Crystal record: NaBeN (P63/mmc)

This crystal was modelled from NaBeP (P63/mmc; itself a constructed crystal) by replacing P by N.

How was it computed?
r2SCAN: meta-GGA DFT (VASP), gave the structure
HSE06: hybrid DFT (VASP), at the r2SCAN geometry

Computing times, on virtual CPUs of a shared Intel Xeon server
Method | k-points | One run
r2SCAN (VASP) | 9×9×3 | not given
r2SCAN+D3(BJ) (GPAW) | 9×9×3 | 66 s on 2 CPUs
DD-RSH-CAM (VASP) | 5×5×2 | not given
HSE06 (VASP) | 5×5×2 | not given
RPA@r2SCAN (VASP) | n/a | not given
One run is the wall time to compute the 6-atom cell from scratch, at fixed geometry with those k-points, plus any analysis of its bands, orbitals and charges, which differs between methods. One run of DD-RSH-CAM (VASP) leaves out the run for its permittivity. The RPA's time for a cell covers about twenty starts of its program, on the primitive cell and several k-meshes, which count as one run.

A mobility here is the drift mobility that phonons alone allow, with no impurities, defects or alloy disorder; a Hall mobility can be 0.6 to 2 times that. It is from the Boltzmann equation at the r2SCAN geometry, with bands fitted to a separate HSE06 run and spin–orbit coupling added. The phonons and couplings are PBEsol's, as the program for them takes no meta-GGA. The phonons are adjusted to match the speeds of sound and zone-centre vibrations of r2SCAN (VASP), and PBEsol's permittivity is lowered by a rule tuned to measured ones. In tests with r2SCAN the mobility was 0.7 to 1.2 times the highest measured one for the purest crystals (Si, Ge, GaAs and InP). Across 33 crystals this ratio was typically 1.3, as it was with PBEsol, and between 0.8 and 5 in four cases out of five. A change of under about 10% can be numerical.

What does the calculation predict?
Method | Band gap (eV) | Formation energy (eV/atom) | Volume per atom (Å³) | Electron mobility at 300 K (mean over directions), in cm²/(V s)
r2SCAN | 1.68 | −0.714 | 9.89 | 199.7
HSE06 | 2.32 | n/a | n/a | n/a

In r2SCAN the gap is direct; the valence edge is mainly N p; the conduction edge is mainly Na s and N s. AK13 in the program VASP disagrees on the band gap, giving 3.18 eV. PBEsol in the program Quantum ESPRESSO disagrees on the band gap, giving 0.99 eV.

What is known of its stability?
At 0 K, r2SCAN finds no imaginary vibration at the zone centre. The RPA's numerical error is about 5 meV per atom in a crystal with a clear gap and 15 in one without, or at times three times that, so it doesn't resolve smaller differences. In RPA@r2SCAN (VASP), at the r2SCAN geometry, this crystal's formation energy from the elements is −0.672 eV/atom.

Where are the atoms?
The crystal is hexagonal, P63/mmc (No. 194), with a = 2.940 Å, c = 7.931 Å. Its sites are Be 2c (1/3, 2/3, 1/4); Na 2a (0, 0, 0); N 2d (2/3, 1/3, 1/4).